Relaxed structures: Fm-3m Pt(111) on R-3m PdCoO2(01-15)

3 cells of Pt(111) on 1 of PdCoO2(01-15), with [10-1] along [2-1-10]; the film is strained by +1.2% and −0.7% in the plane and −0.1% along its normal. The learned potential PET-MAD placed the film on the substrate, for up to three pairs of terminations. DFT then relaxed up to 6 Å on each side of the interface, with the rest of the substrate held and the rest of the film rigid, and the same atoms of each slab alone.

The interface (6 Co, 12 O, 6 Pd and 18 Pt atoms), relaxed in r2SCAN+rVV10:
42
Lattice="2.817 0 0 -1.4085 7.1764 0 0 0 38.4" pbc="T T F"
O 1.407 4.764 7.049
Co -0.001 5.932 7.268
O 1.408 7.172 7.296
Pd 1.407 3.2 8.216
O 0 6.178 9.078
Co -0.001 0.242 9.152
O 1.408 1.494 9.282
Pd -0.001 4.53 10.199
O 0 0.392 11.057
Co 1.408 1.629 11.178
O 0 2.883 11.314
Pd 1.409 5.927 12.186
O 1.405 1.775 13.071
Co -0.005 3.029 13.198
O 1.403 4.28 13.312
Pd 1.399 0.133 14.197
O -0.011 3.167 15.082
Co 1.391 4.432 15.207
O -0.019 5.677 15.334
Pd -0.005 1.455 16.178
O 1.371 4.579 17.06
Co -0.061 5.856 17.226
O 1.358 7.045 17.335
Pd 1.539 2.8 18.085
Pt -1.022 5.997 19.873
Pt 1.731 1.145 20.041
Pt 0.23 3.628 20.158
Pt 0.267 6.655 22.26
Pt 0.267 1.872 22.361
Pt 1.647 4.292 22.363
Pt 0.247 0.259 24.565
Pt 1.665 2.663 24.6
Pt 0.243 5.067 24.589
Pt 1.683 1.088 26.822
Pt 0.274 3.48 26.822
Pt -1.134 5.872 26.822
Pt 0.277 1.878 29.066
Pt 1.686 4.27 29.066
Pt 0.277 6.663 29.066
Pt 0.28 0.28 31.349
Pt 1.688 2.672 31.349
Pt 0.28 5.064 31.349

The slab of R-3m PdCoO2(01-15) alone (6 Co, 12 O and 6 Pd atoms), relaxed in r2SCAN+rVV10:
24
Lattice="2.817 0 0 -1.4085 7.1764 0 0 0 25.6" pbc="T T F"
O 1.407 4.764 7.297
Co -0.001 5.932 7.515
O 1.408 7.172 7.544
Pd 1.407 3.2 8.463
O 0 6.178 9.326
Co -0.001 0.242 9.4
O 1.408 1.494 9.53
Pd -0.001 4.53 10.447
O 0 0.392 11.305
Co 1.408 1.629 11.426
O 0 2.883 11.562
Pd 1.409 5.927 12.434
O 1.408 1.778 13.319
Co 0 3.03 13.445
O 1.408 4.281 13.57
Pd 1.409 0.136 14.44
O 0 3.168 15.33
Co 1.408 4.425 15.461
O 0 5.672 15.57
Pd 0 1.474 16.419
O 1.409 4.626 17.36
Co 0.001 5.906 17.403
O 1.409 7.076 17.599
Pd 1.409 2.806 18.302

The strained slab of Fm-3m Pt(111) alone (18 Pt atoms), relaxed in r2SCAN+rVV10:
18
Lattice="2.817 0 0 -1.4085 7.1764 0 0 0 25.6" pbc="T T F"
Pt 1.612 1.01 7.187
Pt 0.204 3.402 7.187
Pt 1.612 5.794 7.187
Pt 0.2 1.794 9.463
Pt 1.608 4.186 9.463
Pt 0.2 6.578 9.463
Pt 0.206 0.19 11.69
Pt 1.614 2.582 11.69
Pt 0.206 4.974 11.69
Pt 1.633 0.993 13.921
Pt 0.224 3.385 13.921
Pt 1.633 5.777 13.921
Pt 0.227 1.783 16.165
Pt 1.636 4.176 16.165
Pt 0.227 6.568 16.165
Pt 0.229 0.185 18.448
Pt 1.638 2.577 18.448
Pt 0.229 4.969 18.448

The interface (6 Co, 12 O, 6 Pd and 18 Pt atoms), relaxed in r2SCAN+rVV10:
42
Lattice="2.817 0 0 -1.4085 7.1764 0 0 0 38.4" pbc="T T F"
Pd 1.414 3.227 7.056
O -0.002 6.143 7.731
Co -0.001 0.137 7.938
O 1.407 1.421 7.992
Pd -0.001 4.577 8.941
O -0.001 0.373 9.775
Co 1.407 1.625 9.891
O -0.001 2.878 10.028
Pd 1.409 5.912 10.92
O 1.409 1.768 11.776
Co -0.001 3.014 11.914
O 1.408 4.268 12.038
Pd 1.409 0.133 12.918
O 0.001 3.161 13.797
Co 1.41 4.415 13.925
O 0.002 5.665 14.05
Pd 0.004 1.508 14.906
O 1.413 4.551 15.81
Co 0.005 5.795 15.94
O 1.414 7.047 16.029
Pd 1.416 2.89 16.9
O 0.01 5.948 17.845
Co 0.011 0.043 17.938
O 1.42 1.292 18.053
Pt 0.015 4.775 19.706
Pt 1.431 2.308 19.867
Pt 1.419 7.074 20.327
Pt 1.4 3.868 22.009
Pt -0.016 1.55 22.384
Pt -0.003 6.216 22.441
Pt -0.03 3.154 24.523
Pt 1.378 0.739 24.619
Pt 1.387 5.473 24.599
Pt 1.352 2.332 26.828
Pt -0.057 4.724 26.828
Pt 1.352 7.117 26.828
Pt -0.054 1.542 29.071
Pt 1.355 3.934 29.071
Pt -0.054 6.326 29.071
Pt 1.357 0.748 31.355
Pt -0.052 3.14 31.355
Pt 1.357 5.532 31.355

The slab of R-3m PdCoO2(01-15) alone (6 Co, 12 O and 6 Pd atoms), relaxed in r2SCAN+rVV10:
24
Lattice="2.817 0 0 -1.4085 7.1764 0 0 0 24" pbc="T T F"
Pd 1.414 3.227 6.5
O -0.002 6.143 7.175
Co -0.001 0.137 7.382
O 1.407 1.421 7.437
Pd -0.001 4.577 8.386
O -0.001 0.373 9.219
Co 1.407 1.625 9.336
O -0.001 2.878 9.473
Pd 1.409 5.912 10.364
O 1.409 1.768 11.221
Co -0.001 3.014 11.358
O 1.408 4.268 11.482
Pd 1.409 0.133 12.362
O 0 3.165 13.242
Co 1.408 4.422 13.376
O 0 5.665 13.486
Pd 0 1.525 14.358
O 1.409 4.558 15.26
Co 0 5.814 15.391
O 1.409 7.063 15.47
Pd 1.409 2.853 16.342
O 0.001 6.025 17.249
Co 0.001 0.099 17.288
O 1.409 1.273 17.485
